Relaxed crystal structures

Tm5Zn2Te2 (Cmce), relaxed in r2SCAN+rVV10:
{"group": "Cmce", "cell": {"a": 15.104, "b": 7.732, "c": 7.721}, "sites": [["Tm", "4a", 0, 0, 0], ["Tm", "16g", 0.1242, 0.1654, 0.3347], ["Zn", "8f", 0, 0.1273, 0.6253], ["Te", "8d", 0.2066, 0, 0]]}

Fe5Ir3 (Cmmm), relaxed in r2SCAN+rVV10:
{"group": "Cmmm", "cell": {"a": 5.936, "b": 8.395, "c": 4.197}, "sites": [["Fe", "2a", 0, 0, 0], ["Fe", "4e", 0.25, 0.25, 0], ["Fe", "4h", 0.2421, 0, 0.5], ["Ir", "2b", 0.5, 0, 0], ["Ir", "4j", 0, 0.2511, 0.5]]}

Fe5Ir3 (R-3m), relaxed in r2SCAN+rVV10:
{"group": "R-3m", "cell": {"a": 5.401, "c": 12.437}, "sites": [["Fe", "3a", 0, 0, 0], ["Fe", "3b", 0, 0, 0.5], ["Fe", "9d", 0.5, 0, 0.5], ["Ir", "9e", 0.5, 0, 0]]}

Co2MnSn (Fm-3m), relaxed in r2SCAN+rVV10:
{"group": "Fm-3m", "cell": {"a": 5.931}, "sites": [["Co", "8c", 0.25, 0.25, 0.25], ["Mn", "4a", 0, 0, 0], ["Sn", "4b", 0.5, 0.5, 0.5]]}

TiFePd6 (P4/mmm), relaxed in r2SCAN+rVV10:
{"group": "P4/mmm", "cell": {"a": 3.865, "c": 7.729}, "sites": [["Ti", "1a", 0, 0, 0], ["Fe", "1b", 0, 0, 0.5], ["Pd", "1c", 0.5, 0.5, 0], ["Pd", "1d", 0.5, 0.5, 0.5], ["Pd", "4i", 0, 0.5, 0.2502]]}
